Relaxed structures from a DFT study of cyclo[C(C(CH2)(CH3))CH(O)CHC(CH2)CHCH] adsorbed on Ru(0001)

They can include metastable forms and reference structures, such as a clean host or a free molecule. Learned potentials proposed many of the starting structures, and made any amorphous part.

A slab (C10H11ORu100), relaxed in rev-vdW-DF2 with the first 50 atoms held:
122
Lattice="13.5531 0 0 -6.7765 11.7373 0 0 0 25" pbc="T T F"
Ru 0 1.565 6
Ru 2.711 1.565 6
Ru 5.421 1.565 6
Ru 8.132 1.565 6
Ru 10.842 1.565 6
Ru -1.355 3.912 6
Ru 1.355 3.912 6
Ru 4.066 3.912 6
Ru 6.777 3.912 6
Ru 9.487 3.912 6
Ru -2.711 6.26 6
Ru 0 6.26 6
Ru 2.711 6.26 6
Ru 5.421 6.26 6
Ru 8.132 6.26 6
Ru -4.066 8.607 6
Ru -1.355 8.607 6
Ru 1.355 8.607 6
Ru 4.066 8.607 6
Ru 6.776 8.607 6
Ru -5.421 10.955 6
Ru -2.711 10.955 6
Ru 0 10.955 6
Ru 2.711 10.955 6
Ru 5.421 10.955 6
Ru 1.355 0.782 8.138
Ru 4.066 0.782 8.138
Ru 6.777 0.782 8.138
Ru 9.487 0.782 8.138
Ru 12.198 0.782 8.138
Ru 0 3.13 8.138
Ru 2.711 3.13 8.138
Ru 5.421 3.13 8.138
Ru 8.132 3.13 8.138
Ru 10.843 3.13 8.138
Ru -1.355 5.477 8.138
Ru 1.355 5.477 8.138
Ru 4.066 5.477 8.138
Ru 6.777 5.477 8.138
Ru 9.487 5.477 8.138
Ru -2.711 7.825 8.138
Ru 0 7.825 8.138
Ru 2.711 7.825 8.138
Ru 5.421 7.825 8.138
Ru 8.132 7.825 8.138
Ru -4.066 10.172 8.138
Ru -1.355 10.172 8.138
Ru 1.355 10.172 8.138
Ru 4.066 10.172 8.138
Ru 6.777 10.172 8.138
Ru 1.362 8.588 10.248
Ru 0.003 1.567 10.278
Ru 2.712 1.56 10.278
Ru 5.416 1.572 10.264
Ru 8.123 1.575 10.277
Ru 10.859 1.572 10.257
Ru -1.351 3.917 10.279
Ru 1.353 3.908 10.28
Ru 4.067 3.912 10.287
Ru 6.788 3.909 10.287
Ru 9.485 3.915 10.279
Ru -2.718 6.26 10.273
Ru -0.004 6.254 10.274
Ru 2.712 6.262 10.277
Ru 5.421 6.259 10.281
Ru 8.137 6.257 10.271
Ru -4.068 8.608 10.273
Ru -1.362 8.608 10.28
Ru 4.064 8.606 10.273
Ru 6.777 8.606 10.273
Ru -5.418 10.949 10.28
Ru -2.718 10.954 10.274
Ru -0.004 10.957 10.272
Ru 2.712 10.958 10.255
Ru 5.423 10.96 10.274
Ru 1.357 0.78 12.343
Ru 4.036 0.791 12.331
Ru 12.254 0.787 12.33
Ru 0.023 3.133 12.338
Ru 2.712 3.123 12.34
Ru 5.39 3.155 12.334
Ru -1.348 5.497 12.333
Ru 1.346 5.46 12.334
Ru 4.077 5.46 12.336
Ru 6.766 5.5 12.339
Ru 9.481 5.517 12.333
Ru -2.712 7.815 12.344
Ru -0.032 7.79 12.318
Ru 5.464 7.809 12.332
Ru 8.129 7.822 12.346
Ru 1.323 10.146 12.32
Ru -4.075 10.164 12.346
Ru -1.385 10.157 12.327
Ru 6.806 10.165 12.333
Ru 6.755 0.749 12.357
Ru 9.481 0.774 12.356
Ru 8.116 3.147 12.42
Ru 10.885 3.156 12.351
Ru 2.704 7.813 12.399
Ru 4.078 10.177 12.358
H 11.335 2.863 14.236
O 6.741 0.493 14.325
C 10.439 0.087 14.43
C 9.176 0.787 14.482
C 2.574 9.569 14.494
C 1.293 10.243 14.469
C 3.78 10.378 14.5
C 9.154 2.259 14.561
C 7.954 3.032 14.635
C 2.665 8.119 14.559
H 11.364 0.639 14.654
H 0.455 9.643 14.848
H 7.015 2.523 14.857
C 10.425 2.985 14.923
C 1.159 11.71 14.876
H 1.789 7.615 14.983
H 3.61 7.734 14.962
H 4.672 9.961 14.978
H 8.056 4.037 15.051
H 10.254 4.055 15.079
H 10.853 2.557 15.849
H 7.819 0.043 15.984

A slab (C10H11ORu100), relaxed in rev-vdW-DF2 with the first 50 atoms held:
122
Lattice="13.5531 0 0 -6.7765 11.7373 0 0 0 25" pbc="T T F"
Ru 0 1.565 6
Ru 2.711 1.565 6
Ru 5.421 1.565 6
Ru 8.132 1.565 6
Ru 10.842 1.565 6
Ru -1.355 3.912 6
Ru 1.355 3.912 6
Ru 4.066 3.912 6
Ru 6.777 3.912 6
Ru 9.487 3.912 6
Ru -2.711 6.26 6
Ru 0 6.26 6
Ru 2.711 6.26 6
Ru 5.421 6.26 6
Ru 8.132 6.26 6
Ru -4.066 8.607 6
Ru -1.355 8.607 6
Ru 1.355 8.607 6
Ru 4.066 8.607 6
Ru 6.776 8.607 6
Ru -5.421 10.955 6
Ru -2.711 10.955 6
Ru 0 10.955 6
Ru 2.711 10.955 6
Ru 5.421 10.955 6
Ru 1.355 0.782 8.138
Ru 4.066 0.782 8.138
Ru 6.777 0.782 8.138
Ru 9.487 0.782 8.138
Ru 12.198 0.782 8.138
Ru 0 3.13 8.138
Ru 2.711 3.13 8.138
Ru 5.421 3.13 8.138
Ru 8.132 3.13 8.138
Ru 10.843 3.13 8.138
Ru -1.355 5.477 8.138
Ru 1.355 5.477 8.138
Ru 4.066 5.477 8.138
Ru 6.777 5.477 8.138
Ru 9.487 5.477 8.138
Ru -2.711 7.825 8.138
Ru 0 7.825 8.138
Ru 2.711 7.825 8.138
Ru 5.421 7.825 8.138
Ru 8.132 7.825 8.138
Ru -4.066 10.172 8.138
Ru -1.355 10.172 8.138
Ru 1.355 10.172 8.138
Ru 4.066 10.172 8.138
Ru 6.777 10.172 8.138
Ru 5.402 6.278 10.247
Ru 8.13 6.269 10.249
Ru -0.005 1.573 10.276
Ru 2.712 1.563 10.272
Ru 5.413 1.563 10.274
Ru 8.141 1.553 10.26
Ru 10.844 1.577 10.283
Ru -1.36 3.911 10.256
Ru 1.35 3.908 10.279
Ru 4.062 3.907 10.287
Ru 6.778 3.91 10.266
Ru 9.498 3.889 10.273
Ru -2.7 6.265 10.252
Ru 0.008 6.269 10.272
Ru 2.704 6.26 10.276
Ru -4.065 8.609 10.274
Ru -1.351 8.608 10.28
Ru 1.349 8.608 10.281
Ru 4.065 8.61 10.277
Ru 6.769 8.612 10.271
Ru -5.425 10.956 10.275
Ru -2.715 10.96 10.281
Ru -0.008 10.954 10.281
Ru 2.711 10.959 10.287
Ru 5.419 10.957 10.28
Ru 6.772 0.743 12.323
Ru 1.356 0.782 12.343
Ru 4.052 0.771 12.345
Ru 9.498 0.756 12.338
Ru 12.206 0.768 12.344
Ru 0.019 3.11 12.338
Ru 2.696 3.131 12.34
Ru 5.412 3.126 12.337
Ru 8.089 3.1 12.333
Ru -1.338 5.493 12.345
Ru 1.376 5.481 12.336
Ru 4.015 5.474 12.325
Ru 6.733 5.473 12.304
Ru -2.675 7.842 12.323
Ru 0.013 7.829 12.342
Ru 2.694 7.825 12.337
Ru -4.062 10.193 12.333
Ru -1.361 10.168 12.342
Ru 1.356 10.176 12.34
Ru 4.055 10.191 12.337
Ru 6.78 10.219 12.335
Ru 9.454 5.488 12.361
Ru 5.424 7.834 12.402
Ru 8.157 7.827 12.365
Ru 10.842 3.158 12.497
C -1.838 4.249 14.237
O 7.591 3.125 14.26
H -1.573 5.371 14.258
C 6.753 5.359 14.448
C 9.251 4.904 14.484
C 9.438 6.33 14.47
C 6.959 6.79 14.485
C 8.322 7.29 14.497
C 5.815 7.694 14.548
C 10.36 3.912 14.605
H -1.045 3.706 14.768
H 5.77 5.032 14.815
H -3.136 6.742 14.752
C 7.855 4.391 14.852
H 6.045 8.696 14.932
H 4.917 7.265 15.01
H 8.5 8.24 15.011
H 9.269 2.212 15.428
H 11.047 2.086 15.54
C 10.194 2.776 15.596
H 7.82 4.231 15.955
H 10.156 3.195 16.62
